Relaxed structures from a DFT study of one Ag atom on free-standing pristine monolayer 1T-ZrS2

They can include metastable forms and reference structures, such as a clean host or a free molecule. Learned potentials proposed many of the starting structures, and made any amorphous part.

A slab (1 Ag, 32 S and 16 Zr atoms, net moment 1 μB), relaxed in r2SCAN+rVV10:
49
Lattice="14.7135 0 0 -7.3568 12.7423 0 0 0 17" pbc="T T F"
S 0.907 2.651 6.493
S 4.609 2.663 6.472
S 8.26 2.663 6.469
S 11.965 2.651 6.49
S -0.919 5.838 6.493
S 2.755 5.842 6.48
S 6.437 5.827 6.473
S 10.113 5.843 6.477
S -2.764 9.028 6.494
S 0.922 9.029 6.494
S 4.595 9.04 6.496
S 8.275 9.04 6.495
S -4.609 12.206 6.495
S -0.921 12.212 6.478
S 2.769 12.203 6.493
S 6.435 12.212 6.549
Zr -0.919 1.633 7.932
Zr 2.8 1.62 7.883
Zr 6.436 1.59 7.949
Zr 10.066 1.62 7.877
Zr -2.766 4.79 7.929
Zr 0.92 4.794 7.937
Zr 4.59 4.779 7.943
Zr 8.279 4.782 7.947
Zr 6.432 7.909 7.885
Zr -4.591 7.957 7.936
Zr -0.923 7.965 7.921
Zr 2.75 7.958 7.936
Zr -6.409 11.129 7.932
Zr -2.75 11.15 7.935
Zr 0.904 11.146 7.933
Zr 4.563 11.135 7.937
S 4.591 0.538 9.366
S 8.282 0.539 9.363
S 0.998 0.58 9.416
S 11.871 0.579 9.415
S -0.923 3.714 9.402
S 2.762 3.71 9.365
S 6.435 3.717 9.391
S 10.112 3.709 9.361
S -2.757 6.904 9.375
S 0.914 6.905 9.378
S 4.605 6.902 9.367
S 8.266 6.903 9.366
S 6.439 9.996 9.417
S -4.602 10.09 9.404
S -0.92 10.084 9.376
S 2.759 10.09 9.405
Ag 6.434 12.215 10.531

A slab (1 Ag, 32 S and 16 Zr atoms, net moment 1 μB), relaxed in r2SCAN+rVV10:
49
Lattice="14.7135 0 0 -7.3568 12.7423 0 0 0 17" pbc="T T F"
S -4.572 12.227 6.33
S 6.407 12.232 6.344
S 0.916 2.638 6.403
S 4.628 2.655 6.42
S 11.926 2.653 6.423
S -0.93 5.83 6.388
S 2.769 5.832 6.395
S 6.45 5.816 6.408
S 10.102 5.817 6.416
S -2.774 9.024 6.4
S 0.92 9.035 6.399
S 4.61 9.027 6.405
S 8.278 8.984 6.361
S -0.902 12.237 6.408
S 2.743 12.235 6.404
S 8.275 2.653 6.457
Zr 8.272 11.153 7.617
Zr 2.785 1.623 7.816
Zr 13.763 1.623 7.827
Zr 0.918 4.789 7.829
Zr 6.426 7.924 7.831
Zr 10.12 7.928 7.833
Zr -0.919 7.964 7.821
Zr 2.753 7.963 7.825
Zr -2.725 11.164 7.807
Zr 4.553 11.164 7.816
Zr 6.444 1.601 7.902
Zr 10.102 1.602 7.902
Zr -2.762 4.783 7.864
Zr 4.594 4.782 7.866
Zr 8.273 4.768 7.903
Zr 0.914 11.146 7.86
S 0.919 0.532 9.258
S 4.567 0.517 9.288
S 8.272 0.52 9.327
S 11.979 0.517 9.293
S -0.913 3.712 9.29
S 2.747 3.709 9.294
S 6.422 3.724 9.339
S 10.125 3.725 9.345
S -2.759 6.917 9.284
S 0.917 6.908 9.271
S 4.591 6.917 9.285
S 8.273 6.937 9.301
S -4.597 10.097 9.263
S -0.935 10.088 9.288
S 2.766 10.087 9.285
S 6.435 10.095 9.27
Ag -6.433 11.151 10.67

A slab (1 Ag, 32 S and 16 Zr atoms, net moment 1 μB), relaxed in r2SCAN+rVV10:
49
Lattice="14.7135 0 0 -7.3568 12.7423 0 0 0 17" pbc="T T F"
S 0.917 2.612 6.542
S 4.588 2.606 6.489
S 8.275 2.613 6.475
S 11.962 2.605 6.49
S -0.91 5.795 6.484
S 2.747 5.796 6.486
S 6.449 5.807 6.465
S 10.101 5.806 6.465
S -2.76 8.985 6.471
S 0.919 8.981 6.486
S 4.596 8.986 6.473
S 8.275 8.97 6.466
S -4.598 12.184 6.486
S -0.926 12.174 6.486
S 2.762 12.174 6.486
S 6.433 12.184 6.488
Zr 2.79 1.532 7.927
Zr 6.448 1.548 7.93
Zr 10.1 1.547 7.931
Zr 13.758 1.532 7.93
Zr 8.274 4.73 7.944
Zr 0.918 4.774 7.922
Zr 4.642 4.761 7.875
Zr 11.906 4.761 7.875
Zr -0.925 7.934 7.926
Zr 2.76 7.934 7.928
Zr 6.429 7.923 7.942
Zr 10.119 7.923 7.94
Zr -2.751 11.098 7.929
Zr 0.918 11.108 7.91
Zr 4.587 11.098 7.931
Zr 8.274 11.052 7.872
S 0.918 0.395 9.405
S 4.592 0.488 9.397
S 8.274 0.481 9.37
S 11.956 0.489 9.399
S -0.999 3.721 9.408
S 2.833 3.72 9.409
S 6.43 3.68 9.361
S 10.119 3.681 9.362
S -2.764 6.852 9.356
S 0.917 6.856 9.394
S 4.599 6.852 9.357
S 8.275 6.861 9.383
S -4.609 10.046 9.358
S -0.917 10.047 9.369
S 2.751 10.047 9.37
S 6.444 10.046 9.36
Ag 0.915 2.605 10.535

A slab (32 S and 16 Zr atoms), relaxed in r2SCAN+rVV10:
48
Lattice="14.7135 0 0 -7.3568 12.7423 0 0 0 17" pbc="T T F"
S 0.917 2.655 7.06
S 4.597 2.656 7.061
S 8.274 2.656 7.061
S 11.953 2.656 7.06
S -0.921 5.842 7.06
S 2.758 5.841 7.06
S 6.436 5.841 7.061
S 10.113 5.841 7.06
S -2.761 9.026 7.06
S 0.918 9.027 7.06
S 4.596 9.027 7.06
S 8.275 9.027 7.06
S -4.6 12.212 7.06
S -0.921 12.213 7.06
S 2.757 12.212 7.06
S 6.435 12.212 7.061
Zr -0.921 1.595 8.5
Zr 2.756 1.593 8.497
Zr 6.436 1.594 8.503
Zr 10.113 1.594 8.497
Zr 0.917 4.782 8.5
Zr 4.594 4.778 8.501
Zr 8.275 4.78 8.503
Zr 11.952 4.779 8.499
Zr -4.599 7.965 8.5
Zr -0.922 7.965 8.498
Zr 2.757 7.966 8.499
Zr 6.434 7.964 8.497
Zr 0.916 11.15 8.499
Zr 8.273 11.149 8.499
Zr -2.761 11.152 8.499
Zr 4.596 11.152 8.501
S 0.918 0.532 9.938
S 4.595 0.531 9.939
S 8.276 0.532 9.939
S 11.953 0.532 9.939
S -0.922 3.718 9.939
S 2.757 3.717 9.939
S 6.435 3.718 9.94
S 10.115 3.717 9.939
S -2.761 6.903 9.939
S 0.918 6.903 9.939
S 4.596 6.904 9.939
S 8.274 6.904 9.939
S -4.599 10.089 9.939
S -0.921 10.089 9.939
S 2.757 10.088 9.939
S 6.436 10.089 9.939
